Relaxed surfaces of PbZrO3 (P4/nmm)

Miller indices refer to the conventional cell with roughly a = 3.7 Å, c = 10.8 Å. A slab's termination, or an adsorbate's site, needn't be the most stable one. Unless it was free, the lattice is the bulk crystal's, which may come from another functional.

A (001) slab (6 O, 2 Pb and 2 Zr atoms), relaxed in r2SCAN:
10
Lattice="3.6916 0 0 0 3.6916 0 0 0 22.6226" pbc="T T F"
Pb 2.769 2.769 7.5
O 2.769 0.923 8.798
O 0.923 2.769 8.798
Zr 0.923 0.923 10.056
O 2.769 0.923 11.311
O 0.923 2.769 11.311
Zr 2.769 2.769 12.566
O 2.769 0.923 13.824
O 0.923 2.769 13.824
Pb 0.923 0.923 15.123
